Relaxed structures from a DFT study of CH3O adsorbed on Ir(111) precovered with 7.8 Cl per nm²

They can include metastable forms and reference structures, such as a clean host or a free molecule. Learned potentials proposed many of the starting structures, and made any amorphous part.

A slab (Cl8Ir96), relaxed in rev-vdW-DF2 with the first 64 atoms held:
104
Lattice="10.9144 0 0 -5.4572 9.4522 0 0 0 27.5" pbc="T T F"
Ir 1.364 0.788 6
Ir 4.093 0.788 6
Ir 6.822 0.788 6
Ir 9.55 0.788 6
Ir 0 3.151 6
Ir 2.729 3.151 6
Ir 5.457 3.151 6
Ir 8.186 3.151 6
Ir -1.364 5.514 6
Ir 1.364 5.514 6
Ir 4.093 5.514 6
Ir 6.822 5.514 6
Ir -2.729 7.877 6
Ir 0 7.877 6
Ir 2.729 7.877 6
Ir 5.457 7.877 6
Ir 0 0 8.228
Ir 2.729 0 8.228
Ir 5.457 0 8.228
Ir 8.186 0 8.228
Ir -1.364 2.363 8.228
Ir 1.364 2.363 8.228
Ir 4.093 2.363 8.228
Ir 6.822 2.363 8.228
Ir -2.729 4.726 8.228
Ir 0 4.726 8.228
Ir 2.729 4.726 8.228
Ir 5.457 4.726 8.228
Ir -4.093 7.089 8.228
Ir -1.364 7.089 8.228
Ir 1.364 7.089 8.228
Ir 4.093 7.089 8.228
Ir 0 1.575 10.456
Ir 2.729 1.575 10.456
Ir 5.457 1.575 10.456
Ir 8.186 1.575 10.456
Ir -1.364 3.938 10.456
Ir 1.364 3.938 10.456
Ir 4.093 3.938 10.456
Ir 6.822 3.938 10.456
Ir -2.729 6.301 10.456
Ir 0 6.301 10.456
Ir 2.729 6.301 10.456
Ir 5.457 6.301 10.456
Ir -4.093 8.665 10.456
Ir -1.364 8.665 10.456
Ir 1.364 8.665 10.456
Ir 4.093 8.665 10.456
Ir 1.364 0.788 12.684
Ir 4.093 0.788 12.684
Ir 6.822 0.788 12.684
Ir 9.55 0.788 12.684
Ir 0 3.151 12.684
Ir 2.729 3.151 12.684
Ir 5.457 3.151 12.684
Ir 8.186 3.151 12.684
Ir -1.364 5.514 12.684
Ir 1.364 5.514 12.684
Ir 4.093 5.514 12.684
Ir 6.822 5.514 12.684
Ir -2.729 7.877 12.684
Ir 0 7.877 12.684
Ir 2.729 7.877 12.684
Ir 5.457 7.877 12.684
Ir 0.006 0.007 14.901
Ir 5.464 0.007 14.902
Ir -1.354 2.357 14.894
Ir 1.361 2.354 14.901
Ir 4.103 2.357 14.894
Ir 6.819 2.354 14.902
Ir -2.723 4.733 14.902
Ir 2.735 4.733 14.901
Ir -4.083 7.083 14.894
Ir -1.367 7.08 14.901
Ir 1.374 7.083 14.894
Ir 4.09 7.08 14.902
Ir 0.01 4.72 14.962
Ir 5.467 4.721 14.962
Ir -2.719 9.446 14.962
Ir 2.738 9.447 14.962
Ir 2.74 1.542 17.08
Ir 8.198 1.542 17.08
Ir -1.33 3.944 17.08
Ir 1.352 3.945 17.074
Ir 4.127 3.944 17.08
Ir 6.81 3.945 17.075
Ir 0.012 6.269 17.08
Ir 5.469 6.269 17.08
Ir -4.059 8.67 17.079
Ir -1.376 8.671 17.075
Ir 1.399 8.671 17.08
Ir 4.081 8.671 17.075
Ir 0.015 1.566 17.156
Ir 5.472 1.567 17.157
Ir -2.714 6.293 17.157
Ir 2.744 6.292 17.157
Cl 2.738 3.145 18.948
Cl 8.196 3.145 18.949
Cl 0.01 7.872 18.948
Cl 5.466 7.871 18.948
Cl 0.012 1.567 19.485
Cl 5.47 1.569 19.485
Cl -2.716 6.294 19.485
Cl 2.741 6.294 19.485

A slab (Cl8Ir96), relaxed in rev-vdW-DF2 with the first 64 atoms held:
104
Lattice="10.9144 0 0 -5.4572 9.4522 0 0 0 27.5" pbc="T T F"
Ir 1.364 0.788 6
Ir 4.093 0.788 6
Ir 6.822 0.788 6
Ir 9.55 0.788 6
Ir 0 3.151 6
Ir 2.729 3.151 6
Ir 5.457 3.151 6
Ir 8.186 3.151 6
Ir -1.364 5.514 6
Ir 1.364 5.514 6
Ir 4.093 5.514 6
Ir 6.822 5.514 6
Ir -2.729 7.877 6
Ir 0 7.877 6
Ir 2.729 7.877 6
Ir 5.457 7.877 6
Ir 0 0 8.228
Ir 2.729 0 8.228
Ir 5.457 0 8.228
Ir 8.186 0 8.228
Ir -1.364 2.363 8.228
Ir 1.364 2.363 8.228
Ir 4.093 2.363 8.228
Ir 6.822 2.363 8.228
Ir -2.729 4.726 8.228
Ir 0 4.726 8.228
Ir 2.729 4.726 8.228
Ir 5.457 4.726 8.228
Ir -4.093 7.089 8.228
Ir -1.364 7.089 8.228
Ir 1.364 7.089 8.228
Ir 4.093 7.089 8.228
Ir 0 1.575 10.456
Ir 2.729 1.575 10.456
Ir 5.457 1.575 10.456
Ir 8.186 1.575 10.456
Ir -1.364 3.938 10.456
Ir 1.364 3.938 10.456
Ir 4.093 3.938 10.456
Ir 6.822 3.938 10.456
Ir -2.729 6.301 10.456
Ir 0 6.301 10.456
Ir 2.729 6.301 10.456
Ir 5.457 6.301 10.456
Ir -4.093 8.665 10.456
Ir -1.364 8.665 10.456
Ir 1.364 8.665 10.456
Ir 4.093 8.665 10.456
Ir 1.364 0.788 12.684
Ir 4.093 0.788 12.684
Ir 6.822 0.788 12.684
Ir 9.55 0.788 12.684
Ir 0 3.151 12.684
Ir 2.729 3.151 12.684
Ir 5.457 3.151 12.684
Ir 8.186 3.151 12.684
Ir -1.364 5.514 12.684
Ir 1.364 5.514 12.684
Ir 4.093 5.514 12.684
Ir 6.822 5.514 12.684
Ir -2.729 7.877 12.684
Ir 0 7.877 12.684
Ir 2.729 7.877 12.684
Ir 5.457 7.877 12.684
Ir 2.738 0.013 14.909
Ir 8.194 0.013 14.909
Ir -1.35 2.353 14.9
Ir 1.36 2.351 14.9
Ir 4.108 2.352 14.9
Ir 6.817 2.351 14.9
Ir -2.72 4.739 14.909
Ir 2.737 4.739 14.909
Ir -1.35 7.079 14.9
Ir 1.36 7.077 14.9
Ir 4.107 7.079 14.899
Ir 6.817 7.077 14.9
Ir 0.006 4.706 14.954
Ir 5.463 4.707 14.954
Ir 0.006 9.432 14.954
Ir 5.464 9.432 14.954
Ir 0.015 1.547 17.147
Ir 2.741 1.547 17.064
Ir 5.472 1.547 17.147
Ir 8.198 1.547 17.064
Ir -1.335 3.934 17.08
Ir 1.359 3.934 17.076
Ir 4.122 3.934 17.08
Ir 6.816 3.934 17.076
Ir -2.716 6.273 17.064
Ir 0.015 6.273 17.147
Ir 2.741 6.273 17.064
Ir 5.472 6.273 17.147
Ir -4.099 8.66 17.076
Ir -1.335 8.66 17.08
Ir 1.359 8.66 17.076
Ir 4.123 8.661 17.08
Cl 2.739 3.174 18.981
Cl 8.196 3.174 18.981
Cl -2.719 7.9 18.981
Cl 2.738 7.9 18.98
Cl 0.012 1.32 19.461
Cl 5.47 1.32 19.461
Cl 0.011 6.046 19.461
Cl 5.468 6.047 19.461

A slab (Cl8Ir96), relaxed in rev-vdW-DF2 with the first 64 atoms held:
104
Lattice="10.9144 0 0 -5.4572 9.4522 0 0 0 27.5" pbc="T T F"
Ir 1.364 0.788 6
Ir 4.093 0.788 6
Ir 6.822 0.788 6
Ir 9.55 0.788 6
Ir 0 3.151 6
Ir 2.729 3.151 6
Ir 5.457 3.151 6
Ir 8.186 3.151 6
Ir -1.364 5.514 6
Ir 1.364 5.514 6
Ir 4.093 5.514 6
Ir 6.822 5.514 6
Ir -2.729 7.877 6
Ir 0 7.877 6
Ir 2.729 7.877 6
Ir 5.457 7.877 6
Ir 0 0 8.228
Ir 2.729 0 8.228
Ir 5.457 0 8.228
Ir 8.186 0 8.228
Ir -1.364 2.363 8.228
Ir 1.364 2.363 8.228
Ir 4.093 2.363 8.228
Ir 6.822 2.363 8.228
Ir -2.729 4.726 8.228
Ir 0 4.726 8.228
Ir 2.729 4.726 8.228
Ir 5.457 4.726 8.228
Ir -4.093 7.089 8.228
Ir -1.364 7.089 8.228
Ir 1.364 7.089 8.228
Ir 4.093 7.089 8.228
Ir 0 1.575 10.456
Ir 2.729 1.575 10.456
Ir 5.457 1.575 10.456
Ir 8.186 1.575 10.456
Ir -1.364 3.938 10.456
Ir 1.364 3.938 10.456
Ir 4.093 3.938 10.456
Ir 6.822 3.938 10.456
Ir -2.729 6.301 10.456
Ir 0 6.301 10.456
Ir 2.729 6.301 10.456
Ir 5.457 6.301 10.456
Ir -4.093 8.665 10.456
Ir -1.364 8.665 10.456
Ir 1.364 8.665 10.456
Ir 4.093 8.665 10.456
Ir 1.364 0.788 12.684
Ir 4.093 0.788 12.684
Ir 6.822 0.788 12.684
Ir 9.55 0.788 12.684
Ir 0 3.151 12.684
Ir 2.729 3.151 12.684
Ir 5.457 3.151 12.684
Ir 8.186 3.151 12.684
Ir -1.364 5.514 12.684
Ir 1.364 5.514 12.684
Ir 4.093 5.514 12.684
Ir 6.822 5.514 12.684
Ir -2.729 7.877 12.684
Ir 0 7.877 12.684
Ir 2.729 7.877 12.684
Ir 5.457 7.877 12.684
Ir 2.731 0.01 14.905
Ir 8.193 0.001 14.859
Ir 1.355 2.353 14.892
Ir 4.112 2.357 14.896
Ir 6.826 2.357 14.926
Ir 9.552 2.353 14.924
Ir -2.727 4.739 14.911
Ir -0.002 4.698 14.943
Ir 2.738 4.723 14.881
Ir -1.344 7.076 14.906
Ir 1.365 7.09 14.887
Ir 4.09 7.068 14.946
Ir 6.81 7.074 14.901
Ir -5.444 9.432 14.943
Ir -0.011 9.443 14.938
Ir 5.46 4.711 14.965
Ir 8.197 1.533 17.044
Ir 1.343 3.907 17.047
Ir 2.738 1.542 17.059
Ir 5.469 1.561 17.146
Ir -1.361 3.945 17.114
Ir 4.122 3.936 17.078
Ir 6.842 3.945 17.11
Ir -2.713 6.291 17.058
Ir 0.018 6.298 17.101
Ir 2.714 6.301 17.092
Ir 4.101 8.647 17.079
Ir -4.103 8.665 17.073
Ir -1.338 8.665 17.081
Ir 1.371 8.669 17.054
Ir 0.009 1.557 17.155
Ir 5.449 6.287 17.16
Cl 2.755 3.155 18.955
Cl -2.679 7.898 19.004
Cl 2.773 9.346 19.018
Cl 8.21 3.841 19.14
Cl 1.304 6.226 19.156
Cl 0.07 1.484 19.476
Cl 5.445 1.489 19.468
Cl 5.302 6.234 19.471

A slab (Cl8Ir96), relaxed in rev-vdW-DF2 with the first 64 atoms held:
104
Lattice="10.9144 0 0 -5.4572 9.4522 0 0 0 27.5" pbc="T T F"
Ir 1.364 0.788 6
Ir 4.093 0.788 6
Ir 6.822 0.788 6
Ir 9.55 0.788 6
Ir 0 3.151 6
Ir 2.729 3.151 6
Ir 5.457 3.151 6
Ir 8.186 3.151 6
Ir -1.364 5.514 6
Ir 1.364 5.514 6
Ir 4.093 5.514 6
Ir 6.822 5.514 6
Ir -2.729 7.877 6
Ir 0 7.877 6
Ir 2.729 7.877 6
Ir 5.457 7.877 6
Ir 0 0 8.228
Ir 2.729 0 8.228
Ir 5.457 0 8.228
Ir 8.186 0 8.228
Ir -1.364 2.363 8.228
Ir 1.364 2.363 8.228
Ir 4.093 2.363 8.228
Ir 6.822 2.363 8.228
Ir -2.729 4.726 8.228
Ir 0 4.726 8.228
Ir 2.729 4.726 8.228
Ir 5.457 4.726 8.228
Ir -4.093 7.089 8.228
Ir -1.364 7.089 8.228
Ir 1.364 7.089 8.228
Ir 4.093 7.089 8.228
Ir 0 1.575 10.456
Ir 2.729 1.575 10.456
Ir 5.457 1.575 10.456
Ir 8.186 1.575 10.456
Ir -1.364 3.938 10.456
Ir 1.364 3.938 10.456
Ir 4.093 3.938 10.456
Ir 6.822 3.938 10.456
Ir -2.729 6.301 10.456
Ir 0 6.301 10.456
Ir 2.729 6.301 10.456
Ir 5.457 6.301 10.456
Ir -4.093 8.665 10.456
Ir -1.364 8.665 10.456
Ir 1.364 8.665 10.456
Ir 4.093 8.665 10.456
Ir 1.364 0.788 12.684
Ir 4.093 0.788 12.684
Ir 6.822 0.788 12.684
Ir 9.55 0.788 12.684
Ir 0 3.151 12.684
Ir 2.729 3.151 12.684
Ir 5.457 3.151 12.684
Ir 8.186 3.151 12.684
Ir -1.364 5.514 12.684
Ir 1.364 5.514 12.684
Ir 4.093 5.514 12.684
Ir 6.822 5.514 12.684
Ir -2.729 7.877 12.684
Ir 0 7.877 12.684
Ir 2.729 7.877 12.684
Ir 5.457 7.877 12.684
Ir 0.008 0.001 14.925
Ir 5.457 0.002 14.928
Ir -1.355 2.363 14.926
Ir 1.36 2.354 14.904
Ir 4.105 2.356 14.899
Ir 6.82 2.362 14.928
Ir -2.725 4.72 14.87
Ir 2.734 4.734 14.904
Ir -4.092 7.089 14.865
Ir -1.357 7.089 14.87
Ir 1.369 7.081 14.926
Ir 4.096 7.082 14.925
Ir 2.734 9.449 14.852
Ir 2.734 0.002 14.969
Ir 0.01 4.72 14.961
Ir 5.458 4.721 14.969
Ir 8.194 1.55 17.046
Ir -2.72 6.296 17.006
Ir 1.39 8.67 17.046
Ir 4.083 8.67 17.042
Ir 2.737 1.539 17.085
Ir 5.464 1.571 17.145
Ir 4.128 3.95 17.085
Ir -1.365 3.954 17.106
Ir 1.344 3.95 17.078
Ir 6.839 3.953 17.111
Ir -0.013 6.294 17.106
Ir 5.488 6.295 17.106
Ir -4.072 8.641 17.106
Ir -1.368 8.642 17.111
Ir 0.012 1.57 17.159
Ir 2.739 6.294 17.159
Cl 2.733 3.148 18.947
Cl 2.74 9.445 18.983
Cl 8.199 4.025 19.142
Cl -0.751 7.429 19.142
Cl 6.225 7.434 19.14
Cl 0.013 1.574 19.478
Cl 5.463 1.572 19.466
Cl 2.736 6.291 19.478

A slab (CCl8H3Ir96O), relaxed in rev-vdW-DF2 with the first 64 atoms held:
109
Lattice="10.9144 0 0 -5.4572 9.4522 0 0 0 27.5" pbc="T T F"
Ir 1.364 0.788 6
Ir 4.093 0.788 6
Ir 6.822 0.788 6
Ir 9.55 0.788 6
Ir 0 3.151 6
Ir 2.729 3.151 6
Ir 5.457 3.151 6
Ir 8.186 3.151 6
Ir -1.364 5.514 6
Ir 1.364 5.514 6
Ir 4.093 5.514 6
Ir 6.822 5.514 6
Ir -2.729 7.877 6
Ir 0 7.877 6
Ir 2.729 7.877 6
Ir 5.457 7.877 6
Ir 0 0 8.228
Ir 2.729 0 8.228
Ir 5.457 0 8.228
Ir 8.186 0 8.228
Ir -1.364 2.363 8.228
Ir 1.364 2.363 8.228
Ir 4.093 2.363 8.228
Ir 6.822 2.363 8.228
Ir -2.729 4.726 8.228
Ir 0 4.726 8.228
Ir 2.729 4.726 8.228
Ir 5.457 4.726 8.228
Ir -4.093 7.089 8.228
Ir -1.364 7.089 8.228
Ir 1.364 7.089 8.228
Ir 4.093 7.089 8.228
Ir 0 1.575 10.456
Ir 2.729 1.575 10.456
Ir 5.457 1.575 10.456
Ir 8.186 1.575 10.456
Ir -1.364 3.938 10.456
Ir 1.364 3.938 10.456
Ir 4.093 3.938 10.456
Ir 6.822 3.938 10.456
Ir -2.729 6.301 10.456
Ir 0 6.301 10.456
Ir 2.729 6.301 10.456
Ir 5.457 6.301 10.456
Ir -4.093 8.665 10.456
Ir -1.364 8.665 10.456
Ir 1.364 8.665 10.456
Ir 4.093 8.665 10.456
Ir 1.364 0.788 12.684
Ir 4.093 0.788 12.684
Ir 6.822 0.788 12.684
Ir 9.55 0.788 12.684
Ir 0 3.151 12.684
Ir 2.729 3.151 12.684
Ir 5.457 3.151 12.684
Ir 8.186 3.151 12.684
Ir -1.364 5.514 12.684
Ir 1.364 5.514 12.684
Ir 4.093 5.514 12.684
Ir 6.822 5.514 12.684
Ir -2.729 7.877 12.684
Ir 0 7.877 12.684
Ir 2.729 7.877 12.684
Ir 5.457 7.877 12.684
Ir 6.829 2.34 14.932
Ir -1.357 2.387 14.906
Ir 4.094 2.366 14.871
Ir 2.735 4.713 14.943
Ir 5.467 4.734 14.886
Ir -1.356 7.088 14.897
Ir 4.095 7.104 14.895
Ir -5.445 9.447 14.889
Ir -2.736 9.44 14.893
Ir 0.011 9.44 14.891
Ir 2.728 9.441 14.887
Ir 1.368 2.352 14.95
Ir 0.009 4.712 14.956
Ir 8.193 4.711 14.96
Ir 1.367 7.065 14.953
Ir 6.829 7.07 14.955
Ir 5.487 1.544 17.041
Ir -1.361 8.645 17.027
Ir 4.096 8.655 17.026
Ir 0.038 1.569 17.065
Ir 2.721 1.572 17.068
Ir 8.165 1.573 17.066
Ir 4.12 3.923 17.066
Ir 6.811 3.938 17.108
Ir -2.716 6.296 17.115
Ir 0.005 6.297 17.1
Ir 2.742 6.297 17.094
Ir 5.449 6.319 17.084
Ir -4.08 8.64 17.149
Ir -1.389 3.889 17.172
Ir 1.402 3.919 17.154
Ir 1.372 8.643 17.154
Cl 4.053 0.84 18.973
Cl 9.584 0.836 18.953
O -1.279 3.835 19.119
Cl 5.49 3.756 19.132
Cl 4.029 6.574 19.117
Cl -1.326 6.656 19.099
Cl 1.611 3.816 19.446
Cl -4.1 8.57 19.475
Cl 1.371 8.644 19.48
H 7.989 2.832 19.938
C 8.619 3.726 20.089
H 7.971 4.619 20.099
H -1.784 3.644 21.063

A slab (CCl8H3Ir96O), relaxed in rev-vdW-DF2 with the first 64 atoms held:
109
Lattice="10.9144 0 0 -5.4572 9.4522 0 0 0 27.5" pbc="T T F"
Ir 1.364 0.788 6
Ir 4.093 0.788 6
Ir 6.822 0.788 6
Ir 9.55 0.788 6
Ir 0 3.151 6
Ir 2.729 3.151 6
Ir 5.457 3.151 6
Ir 8.186 3.151 6
Ir -1.364 5.514 6
Ir 1.364 5.514 6
Ir 4.093 5.514 6
Ir 6.822 5.514 6
Ir -2.729 7.877 6
Ir 0 7.877 6
Ir 2.729 7.877 6
Ir 5.457 7.877 6
Ir 0 0 8.228
Ir 2.729 0 8.228
Ir 5.457 0 8.228
Ir 8.186 0 8.228
Ir -1.364 2.363 8.228
Ir 1.364 2.363 8.228
Ir 4.093 2.363 8.228
Ir 6.822 2.363 8.228
Ir -2.729 4.726 8.228
Ir 0 4.726 8.228
Ir 2.729 4.726 8.228
Ir 5.457 4.726 8.228
Ir -4.093 7.089 8.228
Ir -1.364 7.089 8.228
Ir 1.364 7.089 8.228
Ir 4.093 7.089 8.228
Ir 0 1.575 10.456
Ir 2.729 1.575 10.456
Ir 5.457 1.575 10.456
Ir 8.186 1.575 10.456
Ir -1.364 3.938 10.456
Ir 1.364 3.938 10.456
Ir 4.093 3.938 10.456
Ir 6.822 3.938 10.456
Ir -2.729 6.301 10.456
Ir 0 6.301 10.456
Ir 2.729 6.301 10.456
Ir 5.457 6.301 10.456
Ir -4.093 8.665 10.456
Ir -1.364 8.665 10.456
Ir 1.364 8.665 10.456
Ir 4.093 8.665 10.456
Ir 1.364 0.788 12.684
Ir 4.093 0.788 12.684
Ir 6.822 0.788 12.684
Ir 9.55 0.788 12.684
Ir 0 3.151 12.684
Ir 2.729 3.151 12.684
Ir 5.457 3.151 12.684
Ir 8.186 3.151 12.684
Ir -1.364 5.514 12.684
Ir 1.364 5.514 12.684
Ir 4.093 5.514 12.684
Ir 6.822 5.514 12.684
Ir -2.729 7.877 12.684
Ir 0 7.877 12.684
Ir 2.729 7.877 12.684
Ir 5.457 7.877 12.684
Ir -1.36 2.364 14.884
Ir 4.099 2.369 14.901
Ir 0.018 4.72 14.891
Ir 8.178 4.718 14.89
Ir -1.359 7.106 14.894
Ir 4.098 7.071 14.866
Ir -2.739 9.446 14.89
Ir 0.019 9.446 14.889
Ir 2.73 9.432 14.916
Ir 5.465 9.434 14.917
Ir 1.369 2.344 14.952
Ir 6.824 2.345 14.956
Ir 2.732 4.704 14.954
Ir 5.463 4.705 14.952
Ir -4.076 7.067 14.951
Ir 1.356 7.064 14.951
Ir -1.358 3.914 17.016
Ir 4.101 8.61 17.036
Ir -1.359 8.655 17.044
Ir 0 1.564 17.089
Ir 2.706 1.569 17.068
Ir 5.497 1.568 17.073
Ir 8.204 1.564 17.09
Ir 1.345 3.924 17.135
Ir 6.858 3.924 17.139
Ir -2.699 6.306 17.086
Ir -0.012 6.31 17.092
Ir 2.726 6.284 17.081
Ir 5.477 6.283 17.079
Ir 1.375 8.642 17.139
Ir 4.102 3.921 17.175
Ir -4.083 8.643 17.152
O -1.354 5.864 18.676
Cl 4.099 0.779 18.942
Cl 4.101 7.008 18.997
Cl 9.558 1.371 19.101
Cl 1.017 3.896 19.423
Cl 7.187 3.899 19.427
Cl 4.103 3.886 19.468
Cl -4.064 8.602 19.476
Cl 1.351 8.6 19.466
C -1.355 6.391 20.014
H -1.364 7.489 19.993
H -2.257 6.008 20.513
H -0.447 6.022 20.511

A slab (CCl8H3Ir96O), relaxed in rev-vdW-DF2 with the first 64 atoms held:
109
Lattice="10.9144 0 0 -5.4572 9.4522 0 0 0 27.5" pbc="T T F"
Ir 1.364 0.788 6
Ir 4.093 0.788 6
Ir 6.822 0.788 6
Ir 9.55 0.788 6
Ir 0 3.151 6
Ir 2.729 3.151 6
Ir 5.457 3.151 6
Ir 8.186 3.151 6
Ir -1.364 5.514 6
Ir 1.364 5.514 6
Ir 4.093 5.514 6
Ir 6.822 5.514 6
Ir -2.729 7.877 6
Ir 0 7.877 6
Ir 2.729 7.877 6
Ir 5.457 7.877 6
Ir 0 0 8.228
Ir 2.729 0 8.228
Ir 5.457 0 8.228
Ir 8.186 0 8.228
Ir -1.364 2.363 8.228
Ir 1.364 2.363 8.228
Ir 4.093 2.363 8.228
Ir 6.822 2.363 8.228
Ir -2.729 4.726 8.228
Ir 0 4.726 8.228
Ir 2.729 4.726 8.228
Ir 5.457 4.726 8.228
Ir -4.093 7.089 8.228
Ir -1.364 7.089 8.228
Ir 1.364 7.089 8.228
Ir 4.093 7.089 8.228
Ir 0 1.575 10.456
Ir 2.729 1.575 10.456
Ir 5.457 1.575 10.456
Ir 8.186 1.575 10.456
Ir -1.364 3.938 10.456
Ir 1.364 3.938 10.456
Ir 4.093 3.938 10.456
Ir 6.822 3.938 10.456
Ir -2.729 6.301 10.456
Ir 0 6.301 10.456
Ir 2.729 6.301 10.456
Ir 5.457 6.301 10.456
Ir -4.093 8.665 10.456
Ir -1.364 8.665 10.456
Ir 1.364 8.665 10.456
Ir 4.093 8.665 10.456
Ir 1.364 0.788 12.684
Ir 4.093 0.788 12.684
Ir 6.822 0.788 12.684
Ir 9.55 0.788 12.684
Ir 0 3.151 12.684
Ir 2.729 3.151 12.684
Ir 5.457 3.151 12.684
Ir 8.186 3.151 12.684
Ir -1.364 5.514 12.684
Ir 1.364 5.514 12.684
Ir 4.093 5.514 12.684
Ir 6.822 5.514 12.684
Ir -2.729 7.877 12.684
Ir 0 7.877 12.684
Ir 2.729 7.877 12.684
Ir 5.457 7.877 12.684
Ir 2.741 0.011 14.869
Ir 1.359 2.358 14.874
Ir 4.097 2.354 14.942
Ir -2.725 4.722 14.915
Ir 0.003 4.72 14.872
Ir 2.733 4.73 14.86
Ir 5.454 4.705 14.888
Ir -1.347 7.091 14.868
Ir 4.095 7.091 14.943
Ir 6.817 7.087 14.858
Ir 5.455 9.44 14.943
Ir 6.83 2.348 14.977
Ir 9.546 2.35 14.962
Ir 1.374 7.097 14.951
Ir 0.013 9.451 14.976
Ir 2.734 9.451 14.996
Ir 1.372 3.938 17.006
Ir -2.711 6.305 16.999
Ir -4.077 8.645 17.033
Ir 0.02 1.579 17.094
Ir 2.714 1.589 17.079
Ir -1.338 3.94 17.09
Ir 4.065 3.934 17.062
Ir 6.819 3.937 17.094
Ir 0.014 6.275 17.079
Ir 2.732 6.282 17.082
Ir 5.477 6.276 17.067
Ir -1.357 8.665 17.068
Ir 5.43 1.58 17.162
Ir 8.206 1.594 17.18
Ir 1.356 8.636 17.176
Ir 4.139 8.633 17.16
O -2.688 7.96 18.587
Cl 1.338 1.657 19.139
Cl 3.001 4.937 19.097
Cl -0.702 5.109 19.144
Cl 6.395 5.203 19.123
Cl 5.053 1.747 19.437
Cl 1.159 8.295 19.445
Cl 4.497 8.393 19.43
Cl 8.386 1.881 19.451
C -2.631 8.085 20.021
H -2.308 9.107 20.271
H -1.899 7.354 20.395
H -3.634 7.882 20.421

A slab (CCl8H3Ir96O), relaxed in rev-vdW-DF2 with the first 64 atoms held:
109
Lattice="10.9144 0 0 -5.4572 9.4522 0 0 0 27.5" pbc="T T F"
Ir 1.364 0.788 6
Ir 4.093 0.788 6
Ir 6.822 0.788 6
Ir 9.55 0.788 6
Ir 0 3.151 6
Ir 2.729 3.151 6
Ir 5.457 3.151 6
Ir 8.186 3.151 6
Ir -1.364 5.514 6
Ir 1.364 5.514 6
Ir 4.093 5.514 6
Ir 6.822 5.514 6
Ir -2.729 7.877 6
Ir 0 7.877 6
Ir 2.729 7.877 6
Ir 5.457 7.877 6
Ir 0 0 8.228
Ir 2.729 0 8.228
Ir 5.457 0 8.228
Ir 8.186 0 8.228
Ir -1.364 2.363 8.228
Ir 1.364 2.363 8.228
Ir 4.093 2.363 8.228
Ir 6.822 2.363 8.228
Ir -2.729 4.726 8.228
Ir 0 4.726 8.228
Ir 2.729 4.726 8.228
Ir 5.457 4.726 8.228
Ir -4.093 7.089 8.228
Ir -1.364 7.089 8.228
Ir 1.364 7.089 8.228
Ir 4.093 7.089 8.228
Ir 0 1.575 10.456
Ir 2.729 1.575 10.456
Ir 5.457 1.575 10.456
Ir 8.186 1.575 10.456
Ir -1.364 3.938 10.456
Ir 1.364 3.938 10.456
Ir 4.093 3.938 10.456
Ir 6.822 3.938 10.456
Ir -2.729 6.301 10.456
Ir 0 6.301 10.456
Ir 2.729 6.301 10.456
Ir 5.457 6.301 10.456
Ir -4.093 8.665 10.456
Ir -1.364 8.665 10.456
Ir 1.364 8.665 10.456
Ir 4.093 8.665 10.456
Ir 1.364 0.788 12.684
Ir 4.093 0.788 12.684
Ir 6.822 0.788 12.684
Ir 9.55 0.788 12.684
Ir 0 3.151 12.684
Ir 2.729 3.151 12.684
Ir 5.457 3.151 12.684
Ir 8.186 3.151 12.684
Ir -1.364 5.514 12.684
Ir 1.364 5.514 12.684
Ir 4.093 5.514 12.684
Ir 6.822 5.514 12.684
Ir -2.729 7.877 12.684
Ir 0 7.877 12.684
Ir 2.729 7.877 12.684
Ir 5.457 7.877 12.684
Ir 0.016 0.006 14.875
Ir 1.383 2.358 14.949
Ir 9.548 2.364 14.873
Ir 0.012 4.723 14.859
Ir 8.179 4.718 14.87
Ir -4.078 7.084 14.875
Ir -1.369 7.091 14.936
Ir 1.347 7.089 14.884
Ir 4.092 7.08 14.869
Ir 2.725 9.45 14.902
Ir 2.742 0.004 14.966
Ir 5.452 0.005 14.969
Ir 4.1 2.357 14.993
Ir 6.815 2.356 14.959
Ir 2.744 4.717 14.962
Ir 5.437 4.714 14.955
Ir -1.351 3.935 17.004
Ir 5.446 6.306 17.047
Ir 4.106 8.669 16.997
Ir -0.009 1.587 17.079
Ir 8.214 1.58 17.087
Ir 1.352 3.94 17.086
Ir 6.853 3.936 17.091
Ir -2.718 6.267 17.073
Ir -0.015 6.274 17.053
Ir 2.722 6.318 17.09
Ir 1.374 8.643 17.082
Ir -4.072 8.662 17.066
Ir 2.701 1.568 17.167
Ir 5.504 1.559 17.171
Ir 4.104 3.983 17.199
Ir -1.364 8.631 17.156
Cl 5.612 7.849 19.014
Cl 9.538 1.551 19.141
O 4.19 3.891 19.128
Cl 0.246 4.784 19.095
Cl 7.549 5.012 19.148
Cl 2.169 7.618 19.128
Cl 2.35 1.603 19.439
Cl 5.85 1.553 19.439
Cl -1.411 8.2 19.424
H 4.329 5.773 20.018
C 3.818 4.801 20.132
H 2.726 4.967 20.14
H 4.119 4.346 21.09
